Relaxed point defects in InSe (P-6m2)

Each is one defect in a periodic cell, named by the atoms that it adds and removes. Nearby atoms may have rearranged, and its site needn't be the most stable one. Unless it was free, the lattice is the bulk crystal's, which may come from another functional.

S in place of one In atom (In27SSe28, charge +1), relaxed in r2SCAN+rVV10:
56
Lattice="8.0379 6.961 0 -2.0095 10.4416 0 0 0 16.8363" pbc="T T T"
S -0.054 0.84 1.025
In 1.931 10.306 1.341
In 4.055 6.819 1.366
In 1.997 3.49 1.506
In 5.928 10.505 1.514
In -0.055 6.987 1.552
In 4.134 13.978 1.579
Se 6.29 8.007 2.49
Se -0.341 11.423 2.471
Se -0.04 4.597 2.741
Se 2.132 8.051 2.693
Se 3.811 11.562 2.709
Se 4.024 4.601 2.786
Se 6.081 15.071 2.812
Se 0.01 0.033 5.816
Se 2.012 3.488 5.783
Se 0.024 7.001 5.775
Se 4.054 7.003 5.767
Se 1.995 10.473 5.779
Se 6.033 10.459 5.776
Se 4.015 13.944 5.79
In 2.029 5.836 7.019
In 6.038 5.826 7.045
In 4.02 9.322 7.043
In 6.047 12.8 7.021
In 0.003 2.355 7.061
In 0.007 9.311 7.057
In 2.013 12.791 7.065
In 0.004 2.451 9.848
In 2.025 5.832 9.809
In 5.952 5.774 9.828
In 0.089 9.259 9.84
In 4.043 9.309 9.834
In 2 12.771 9.847
In 6.027 12.809 9.812
Se 0 0.015 11.05
Se 2.025 3.53 11.123
Se 0.014 6.957 11.107
Se 4.013 6.986 11.114
Se 2.039 10.451 11.131
Se 6.023 10.498 11.122
Se 4.014 13.926 11.115
In 6.024 17.332 13.851
Se 5.851 8.211 14.116
Se 0.171 11.684 14.089
Se 6.01 14.79 14.139
Se 4.03 4.521 14.208
Se 1.991 8.009 14.181
Se 0.009 4.599 14.28
Se 4.035 11.57 14.281
In 4.016 6.838 15.425
In 2.02 10.328 15.414
In 1.993 3.464 15.562
In 0.031 6.938 15.595
In 6.052 10.442 15.575
In 3.975 13.882 15.627

S in place of one In atom (In27SSe28, charge -1), loosely relaxed in r2SCAN+rVV10:
56
Lattice="8.0379 6.961 0 -2.0095 10.4416 0 0 0 16.8363" pbc="T T T"
S 0.001 0.82 0.559
In 1.947 10.31 1.256
In 2.005 3.439 1.374
In -0.138 6.915 1.489
In 4.065 13.958 1.518
In 4.102 6.966 1.616
In 5.905 10.256 1.607
Se -0.426 11.322 2.13
Se 1.916 8.08 2.65
Se 3.777 11.582 2.648
Se -0.018 4.526 2.651
Se 3.964 4.557 2.738
Se 6.02 15.08 2.7
Se 5.788 8.176 3.089
Se 8.027 6.991 5.744
Se 1.954 10.483 5.75
Se 1.983 3.495 5.768
Se -0.018 6.986 5.758
Se 3.963 6.961 5.774
Se 6.015 10.503 5.761
Se 4.001 13.941 5.761
In -0.03 2.345 7.022
In 6.01 5.833 7.003
In -0.032 9.306 7.029
In 3.995 9.316 6.969
In 1.993 12.802 7.033
In 6.017 12.811 7.043
In 1.966 5.824 7.05
In -0.004 2.366 9.809
In 1.993 5.845 9.827
In 6.022 5.834 9.791
In -0.002 9.308 9.816
In 4.031 9.312 9.758
In 2.004 12.803 9.819
In 6.029 12.811 9.829
Se 2.002 3.52 11.089
Se -0.004 6.998 11.117
Se 4.026 7.003 11.063
Se 8.029 6.992 11.074
Se 2.034 10.455 11.055
Se 6.017 10.468 11.073
Se 4.01 13.963 11.089
Se 0.26 11.651 13.968
Se 4.133 4.644 14.213
Se 2.129 7.973 14.218
Se 6.06 8.096 14.242
Se 4.169 11.585 14.213
Se 6.122 14.971 14.234
Se 0.022 4.541 14.265
In -1.76 10.463 15.056
In 2.136 10.364 15.335
In 2.117 3.442 15.44
In 0.11 6.87 15.555
In 4.13 6.89 15.64
In 4.06 13.886 15.571
In 6.082 10.378 15.651

S in place of one In atom (In27SSe28, atomic moments summing to 0.6 μB), loosely relaxed in r2SCAN+rVV10:
56
Lattice="8.0379 6.961 0 -2.0095 10.4416 0 0 0 16.8363" pbc="T T T"
S 0.015 0.946 0.734
In 1.984 10.273 1.257
In 2.006 3.469 1.429
In -0.096 6.909 1.534
In 3.989 6.86 1.489
In 4.06 13.931 1.545
In 5.891 10.38 1.574
Se -0.344 11.341 2.233
Se -0.035 4.521 2.717
Se 1.987 8.068 2.703
Se 3.776 11.546 2.707
Se 6.027 15.085 2.68
Se 3.978 4.556 2.784
Se 5.961 8.025 2.76
Se 0.016 0.047 5.736
Se 2.003 3.503 5.744
Se 0.009 7.011 5.737
Se 4.03 7.011 5.734
Se 1.972 10.494 5.744
Se 6.02 10.478 5.736
Se 4.013 13.96 5.741
In -0.007 2.361 7.015
In 2.01 5.845 6.991
In 6.045 5.849 6.996
In -0.011 9.325 7.03
In 4 9.34 6.993
In 2.01 12.816 7.023
In 6.034 12.814 6.988
In 0.005 2.365 9.802
In 6.038 5.844 9.784
In 2.027 5.853 9.783
In 0.002 9.32 9.816
In 4.028 9.321 9.782
In 2.016 12.805 9.808
In 6.036 12.8 9.777
Se -0.002 0.038 11.079
Se 2.015 3.533 11.064
Se 0.006 6.985 11.062
Se 4.036 7.001 11.06
Se 2.027 10.471 11.067
Se 6.029 10.479 11.06
Se 4.038 13.964 11.06
Se 0.136 11.612 14.106
Se 4.093 4.585 14.19
Se 2.051 7.974 14.177
Se 4.12 11.58 14.202
Se 0.006 4.547 14.28
Se 6.027 8.098 14.288
Se 6.076 14.963 14.328
In -1.877 10.419 15.202
In 2.108 10.34 15.331
In 2.081 3.457 15.491
In 4.041 6.856 15.534
In 0.097 6.859 15.595
In 6.042 10.415 15.623
In 3.993 13.849 15.599

S in place of one In atom (In27SSe28, charge +3), relaxed in r2SCAN+rVV10:
56
Lattice="8.0379 6.961 0 -2.0095 10.4416 0 0 0 16.8363" pbc="T T T"
In 1.775 3.27 1.434
In -0.088 6.816 1.441
In 5.934 10.323 1.409
In 5.942 17.264 1.405
In 3.908 6.859 1.546
In 1.921 10.344 1.458
In 3.939 13.743 1.559
Se -0.142 4.509 2.738
Se 1.89 8.013 2.728
Se 5.969 7.992 2.701
Se -0.111 11.424 2.744
Se 5.938 14.97 2.716
Se 3.963 11.425 2.78
Se 3.754 4.427 2.877
Se 2.494 3.799 5.147
Se 0.102 7.217 5.635
Se 4.245 7.196 5.589
Se 2.219 10.58 5.629
Se 4.341 14.086 5.657
Se 0.118 0.481 5.957
Se 6.458 10.433 5.981
In 2.201 5.981 6.705
In 2.216 12.98 6.754
In 6.104 5.945 6.982
In 4.138 9.401 7.018
In 0.262 9.496 7.013
In 6.298 13.021 7.087
S -0.018 2.388 7.187
In 2.043 5.92 9.527
In 2.08 12.841 9.558
In 5.998 5.866 9.749
In 4 9.347 9.786
In 0.086 9.373 9.778
In 6.084 12.917 9.841
In -0.06 2.356 10.04
Se 2.061 3.583 10.793
Se 0.135 7.038 10.998
Se 3.982 7.001 10.983
Se -1.999 10.433 11.026
Se 2.043 10.615 10.997
Se 3.987 13.99 10.994
Se 5.984 10.554 11.061
Se -0.093 4.498 14.193
Se -0.089 11.449 14.198
Se 3.914 11.482 14.243
Se 3.903 4.488 14.276
Se 1.926 7.985 14.279
Se 5.898 7.965 14.275
Se 5.901 14.912 14.278
In 1.875 3.318 15.475
In -0.094 6.807 15.501
In 3.905 6.792 15.529
In 1.912 10.326 15.515
In 5.937 10.327 15.475
In 3.883 13.781 15.533
In 5.948 17.271 15.474
